Relaxed surfaces of LaGe2 (I41/amd)

Miller indices refer to the conventional cell with roughly a = 4.3 Å, c = 15.7 Å. A slab's termination, or an adsorbate's site, needn't be the most stable one. Unless it was free, the lattice is the bulk crystal's, which may come from another functional.

A (110) slab (12 Ge and 6 La atoms), relaxed in r2SCAN:
18
Lattice="6.1213 0 0 -3.0606 7.7144 0 0 0 23.2916" pbc="T T F"
Ge -0.566 4.57 7.935
Ge -0.964 7.001 7.935
La 2.295 5.786 8.044
Ge 3.887 0.615 9.138
Ge 3.765 3.242 9.138
La 0.765 1.929 9.339
Ge 2.374 4.514 10.95
La -0.765 5.786 10.977
Ge 2.217 7.057 10.95
Ge 0.843 0.657 12.341
La 3.826 1.929 12.314
Ge 0.687 3.2 12.341
La 2.295 5.786 13.953
Ge -0.704 4.473 14.153
Ge -0.826 7.099 14.153
La 0.765 1.929 15.248
Ge 4.025 0.713 15.357
Ge 3.627 3.144 15.357

A (110) slab with H added as an adsorbate (12 Ge, 1 H and 6 La atoms), relaxed in r2SCAN with the first 9 atoms held:
19
Lattice="6.1213 0 0 -3.0606 7.7144 0 0 0 23.2916" pbc="T T F"
Ge -0.566 4.57 6.685
Ge -0.964 7.001 6.685
La 2.295 5.786 6.794
Ge 3.887 0.615 7.888
Ge 3.765 3.242 7.888
La 0.765 1.929 8.089
Ge 2.374 4.514 9.7
La -0.765 5.786 9.727
Ge 2.217 7.057 9.7
Ge 0.836 0.643 11.069
La 3.844 1.924 11.088
Ge 0.729 3.181 11.105
La 2.275 5.807 12.674
Ge -0.747 4.506 12.762
Ge -0.927 7.089 12.918
La 0.661 1.942 13.997
Ge 3.87 0.603 14.171
Ge 3.602 3.118 14.217
H 4.758 3.062 15.315

A (110) slab with H added as an adsorbate (12 Ge, 1 H and 6 La atoms), relaxed in r2SCAN with the first 9 atoms held:
19
Lattice="6.1213 0 0 -3.0606 7.7144 0 0 0 23.2916" pbc="T T F"
Ge -0.566 4.57 6.685
Ge -0.964 7.001 6.685
La 2.295 5.786 6.794
Ge 3.887 0.615 7.888
Ge 3.765 3.242 7.888
La 0.765 1.929 8.089
Ge 2.374 4.514 9.7
La -0.765 5.786 9.727
Ge 2.217 7.057 9.7
Ge 0.689 3.147 11.047
Ge 0.845 0.621 11.099
La 3.819 1.877 11.083
Ge -0.905 4.445 12.651
La 2.244 5.795 12.707
Ge -0.871 7.144 12.941
H 0.39 4.433 13.742
La 0.731 1.98 13.987
Ge 3.986 0.708 14.142
Ge 3.635 3.14 14.194
